Relaxed structures: LaZrGe

In LaZrGe, one Ge atom in 10 was replaced by Ga, Sn or Bi. All runs used one cell of 30 atoms, in which the atoms and the lattice relaxed.

LaZrGe (I4/mmm), relaxed in r2SCAN:
{"group": "I4/mmm", "cell": {"a": 4.288, "c": 16.636}, "sites": [["Ge", "4e", 0, 0, 0.3814], ["La", "4e", 0, 0, 0.1786], ["Zr", "4c", 0, 0.5, 0]]}

LaZrGe (I4/mmm), relaxed in PBEsol:
{"group": "I4/mmm", "cell": {"a": 4.202, "c": 16.561}, "sites": [["Ge", "4e", 0, 0, 0.3808], ["La", "4e", 0, 0, 0.1795], ["Zr", "4c", 0, 0.5, 0]]}

LaZrGe (I4/mmm), relaxed in r2SCAN+SOC:
{"group": "I4/mmm", "cell": {"a": 4.289, "c": 16.627}, "sites": [["Ge", "4e", 0, 0, 0.3813], ["La", "4e", 0, 0, 0.1785], ["Zr", "4c", 0, 0.5, 0]]}

Ga substituting for Ge in LaZrGe (I4/mmm), 1 in 10, relaxed in r2SCAN:
{"group": "I4", "cell": {"a": 9.598, "c": 16.631}, "sites": [["Ga", "2a", 0, 0, 0.1806], ["Ge", "2a", 0, 0, 0.4184], ["Ge", "8c", 0.1003, 0.3001, 0.9189], ["Ge", "8c", 0.1005, 0.2991, 0.6817], ["La", "2a", 0, 0, 0.6217], ["La", "2a", 0, 0, 0.9782], ["La", "8c", 0.0984, 0.2996, 0.4788], ["La", "8c", 0.1006, 0.3025, 0.1212], ["Zr", "4b", 0, 0.5, 0.2999], ["Zr", "8c", 0.0989, 0.7996, 0.8008], ["Zr", "8c", 0.1006, 0.8004, 0.299]]}

Ga substituting for Ge in LaZrGe (I4/mmm), 1 in 10, relaxed in PBEsol:
{"group": "I4", "cell": {"a": 9.399, "c": 16.561}, "sites": [["Ga", "2a", 0, 0, 0.1807], ["Ge", "2a", 0, 0, 0.4189], ["Ge", "8c", 0.1, 0.3, 0.9194], ["Ge", "8c", 0.1011, 0.2993, 0.6807], ["La", "2a", 0, 0, 0.6205], ["La", "2a", 0, 0, 0.9792], ["La", "8c", 0.0993, 0.2998, 0.4797], ["La", "8c", 0.1004, 0.3023, 0.1201], ["Zr", "4b", 0, 0.5, 0.2998], ["Zr", "8c", 0.0988, 0.7996, 0.8004], ["Zr", "8c", 0.1007, 0.7994, 0.2999]]}

Sn substituting for Ge in LaZrGe (I4/mmm), 1 in 10, relaxed in r2SCAN:
{"group": "I4", "cell": {"a": 9.626, "c": 16.742}, "sites": [["Ge", "2a", 0, 0, 0.418], ["Ge", "8c", 0.0999, 0.2994, 0.9187], ["Ge", "8c", 0.1035, 0.2989, 0.6827], ["La", "2a", 0, 0, 0.6225], ["La", "2a", 0, 0, 0.9736], ["La", "8c", 0.0995, 0.3003, 0.4778], ["La", "8c", 0.1029, 0.3116, 0.1207], ["Sn", "2a", 0, 0, 0.1742], ["Zr", "4b", 0, 0.5, 0.3], ["Zr", "8c", 0.0979, 0.7988, 0.8004], ["Zr", "8c", 0.1019, 0.7977, 0.3027]]}

Sn substituting for Ge in LaZrGe (I4/mmm), 1 in 10, relaxed in PBEsol:
{"group": "I4", "cell": {"a": 9.428, "c": 16.669}, "sites": [["Ge", "2a", 0, 0, 0.4195], ["Ge", "8c", 0.0997, 0.2999, 0.9192], ["Ge", "8c", 0.1044, 0.2994, 0.6821], ["La", "2a", 0, 0, 0.6223], ["La", "2a", 0, 0, 0.9748], ["La", "8c", 0.1003, 0.3001, 0.4788], ["La", "8c", 0.1031, 0.3114, 0.1194], ["Sn", "2a", 0, 0, 0.1739], ["Zr", "4b", 0, 0.5, 0.2997], ["Zr", "8c", 0.0984, 0.7989, 0.8001], ["Zr", "8c", 0.1015, 0.7984, 0.3029]]}

Bi substituting for Ge in LaZrGe (I4/mmm), 1 in 10, relaxed in r2SCAN:
{"group": "I4", "cell": {"a": 9.622, "c": 16.81}, "sites": [["Bi", "2a", 0, 0, 0.1725], ["Ge", "2a", 0, 0, 0.4174], ["Ge", "8c", 0.0995, 0.299, 0.9188], ["Ge", "8c", 0.1048, 0.2993, 0.6828], ["La", "2a", 0, 0, 0.6228], ["La", "2a", 0, 0, 0.9719], ["La", "8c", 0.1006, 0.3003, 0.4771], ["La", "8c", 0.1037, 0.3151, 0.1207], ["Zr", "4b", 0, 0.5, 0.3002], ["Zr", "8c", 0.0977, 0.7988, 0.8], ["Zr", "8c", 0.1025, 0.7958, 0.3043]]}

Bi substituting for Ge in LaZrGe (I4/mmm), 1 in 10, relaxed in PBEsol:
{"group": "I4", "cell": {"a": 9.432, "c": 16.73}, "sites": [["Bi", "2a", 0, 0, 0.5716], ["Ge", "2a", 0, 0, 0.8195], ["Ge", "8c", 0.0997, 0.3, 0.3192], ["Ge", "8c", 0.1054, 0.2997, 0.0825], ["La", "2a", 0, 0, 0.023], ["La", "2a", 0, 0, 0.3728], ["La", "8c", 0.1013, 0.2999, 0.8781], ["La", "8c", 0.1044, 0.3152, 0.5196], ["Zr", "4b", 0, 0.5, 0.2], ["Zr", "8c", 0.0986, 0.7989, 0.2001], ["Zr", "8c", 0.1017, 0.7975, 0.7039]]}

Bi substituting for Ge in LaZrGe (I4/mmm), 1 in 10, relaxed in r2SCAN+SOC:
{"group": "I4", "cell": {"a": 9.627, "c": 16.791}, "sites": [["Bi", "2a", 0, 0, 0.1725], ["Ge", "2a", 0, 0, 0.4175], ["Ge", "8c", 0.0996, 0.299, 0.919], ["Ge", "8c", 0.105, 0.2992, 0.6826], ["La", "2a", 0, 0, 0.6225], ["La", "2a", 0, 0, 0.9718], ["La", "8c", 0.1006, 0.3004, 0.477], ["La", "8c", 0.1035, 0.3152, 0.1208], ["Zr", "4b", 0, 0.5, 0.3001], ["Zr", "8c", 0.0975, 0.7988, 0.8], ["Zr", "8c", 0.103, 0.7958, 0.3044]]}
